Relaxed crystal structures

ZnMoO4 (P-43m), relaxed in r2SCAN+D4:
{"group": "P-43m", "cell": {"a": 4.267}, "sites": [["Zn", "1a", 0, 0, 0], ["Mo", "1b", 0.5, 0.5, 0.5], ["O", "4e", 0.2615, 0.2615, 0.2615]]}

Zn2MoO4 (Imm2), relaxed in r2SCAN+D4:
{"group": "Imm2", "cell": {"a": 6.083, "b": 5.67, "c": 8.843}, "sites": [["Zn", "2a", 0, 0, 0.378], ["Zn", "2b", 0, 0.5, 0.6424], ["Zn", "4c", 0.2531, 0, 0.7338], ["Mo", "4d", 0, 0.2122, -0.0008], ["O", "4d", 0, 0.2501, 0.2208], ["O", "4d", 0, 0.2312, 0.7748], ["O", "4c", 0.2637, 0, 0.9916], ["O", "4c", 0.2278, 0.5, -0.0005]]}

Zn2Mo3O8 (R3m), relaxed in r2SCAN+D4:
{"group": "R3m", "cell": {"a": 5.76, "c": 15.561}, "sites": [["Zn", "3a", 0, 0, 0.1184], ["Zn", "3a", 0, 0, 0.8657], ["Mo", "9b", 0.4817, 0.5183, -0.003], ["O", "3a", 0, 0, 0.239], ["O", "3a", 0, 0, 0.7378], ["O", "9b", 0.1764, 0.8236, 0.0763], ["O", "9b", 0.8302, 0.1698, 0.9329]]}

ZnMoO4 (P3121), relaxed in r2SCAN+D4:
{"group": "P3_121", "cell": {"a": 5.461, "c": 12.063}, "sites": [["Zn", "3a", 0.4472, 0, "1/3"], ["Mo", "3b", 0.442, 0, "5/6"], ["O", "6c", 0.4232, 0.315, 0.3888], ["O", "6c", 0.3991, 0.283, 0.8792]]}
